Relaxed structures: Ge0.875Sn0.125/Si0.46875Ge0.4375Sn0.09375 on Ge0.9Sn0.1(001)

Each layer is strained to the substrate's lattice, and an alloy is one quasirandom cell.

Bulk Si0.46875Ge0.4375Sn0.09375, strained in its (001) plane (14 Ge, 15 Si and 3 Sn atoms), relaxed in r2SCAN+rVV10:
32
Lattice="8.1162 0 0 0 8.1162 0 0 0 11.0745" pbc="T T T"
Si 0.035 0.007 0.63
Si 4.029 0.036 0.681
Si 3.995 4.019 0.718
Sn 0.052 4.069 0.653
Ge 2.013 8.105 2.044
Ge 6.109 8.11 1.983
Si 2.122 4.081 2.146
Ge 5.989 4.064 2.082
Ge 1.935 2.046 3.396
Ge 6.182 2.009 3.422
Si 2.052 6.08 3.451
Ge 6.064 6.107 3.469
Si 0.029 2.037 4.819
Ge 0.036 6.074 4.827
Sn 4.032 1.996 4.876
Ge 4.019 6.122 4.886
Ge 0.058 0.039 6.204
Ge 0.025 4.011 6.242
Ge 4.035 4.129 6.349
Si 4.003 8.037 6.315
Ge 6.063 0.069 7.528
Si 6.107 3.975 7.587
Si 2.01 4.061 7.703
Si 2.057 8.109 7.652
Si 2.046 2.004 8.991
Ge 6.062 2.027 9.009
Si 2.013 6.111 8.985
Sn 6.109 6.08 9.018
Si 0.036 1.92 10.292
Si 4.011 2.03 10.402
Si 0.135 6.216 10.363
Ge 3.934 6.08 10.469

A superlattice of the two layers (65 Ge, 21 Si and 10 Sn atoms), relaxed in r2SCAN:
96
Lattice="8.1162 0 0 0 8.1162 0 0 0 33.9728" pbc="T T T"
Ge 8.097 4.069 0.665
Ge -0.001 8.101 0.677
Ge 4.079 4.162 0.811
Ge 4.063 8.008 0.889
Ge 1.989 4.1 2.1
Ge 6.13 4.101 2.178
Ge 1.976 8.069 2.173
Ge 6.145 8.068 2.19
Ge 1.939 2.056 3.446
Ge 6.185 2.028 3.531
Ge 1.998 6.05 3.601
Ge 6.121 6.082 3.656
Ge 0.051 2.049 4.981
Sn 4.017 2.041 4.979
Ge 0.026 6.064 5.043
Ge 4.035 6.059 5.031
Ge 0.106 0.003 6.368
Ge 0.026 4.054 6.45
Ge 4.042 4.116 6.546
Ge 3.937 8.038 6.465
Sn 6.111 0.058 7.86
Ge 6.127 4.022 7.862
Ge 1.998 4.084 7.943
Ge 1.988 8.083 7.941
Ge 1.943 2.031 9.307
Ge 6.185 2.134 9.378
Ge 2.002 6.078 9.422
Sn 6.095 6.006 9.506
Sn 4.043 2.066 10.834
Ge 0.026 2.054 10.853
Ge 3.94 6.054 10.947
Ge 0.104 6.074 10.953
Ge 0.019 0.007 12.294
Ge 0.047 4.06 12.335
Ge 4.038 8.059 12.326
Ge 4.008 4.116 12.433
Ge 2.035 0.001 13.728
Ge 6.113 4.084 13.738
Ge 6.079 8.092 13.692
Ge 1.996 4.061 13.832
Ge 1.967 1.993 15.147
Ge 6.142 2.009 15.089
Ge 2.037 6.126 15.189
Ge 6.071 6.11 15.162
Ge 8.103 6.21 16.512
Ge 8.102 1.91 16.554
Sn 4.065 2.033 16.676
Ge 4.062 6.095 16.656
Sn 0.012 4.095 17.989
Si 8.105 8.081 17.978
Si 4.039 4.165 18.128
Si 4.067 8.02 18.106
Ge 1.992 8.046 19.384
Ge 6.124 8.077 19.404
Si 2.104 4.135 19.475
Ge 6.01 4.098 19.501
Ge 1.938 2.048 20.692
Ge 6.179 2.01 20.799
Si 2.025 6.076 20.85
Ge 6.091 6.108 20.91
Si 0.047 2.038 22.166
Sn 4.012 1.995 22.226
Ge 0.046 6.074 22.255
Ge 4.01 6.122 22.27
Ge 0.068 0.056 23.587
Ge 0.036 3.995 23.625
Ge 4.028 4.122 23.719
Si 3.995 8.045 23.687
Ge 6.062 0.077 24.901
Si 6.106 3.966 24.956
Si 2.06 8.115 25.035
Si 2.013 4.055 25.084
Si 2.049 2.005 26.37
Ge 6.06 2.029 26.388
Si 2.013 6.109 26.359
Sn 6.112 6.077 26.39
Si 0.04 1.921 27.665
Si 0.142 6.211 27.744
Si 4.007 2.032 27.775
Ge 3.93 6.077 27.845
Si 0.044 0.012 29.075
Si 4.024 0.043 29.121
Sn 0.064 4.06 29.112
Si 3.986 4.009 29.17
Ge 6.106 8.115 30.402
Ge 2.02 0.003 30.503
Ge 5.986 4.057 30.515
Si 2.128 4.062 30.626
Ge 1.945 2.033 31.92
Ge 6.183 2 31.853
Si 2.062 6.087 31.89
Ge 6.055 6.114 31.869
Ge 0.018 6.086 33.209
Si 8.104 2.027 33.303
Ge 4.04 6.123 33.316
Sn 4.084 1.992 33.375
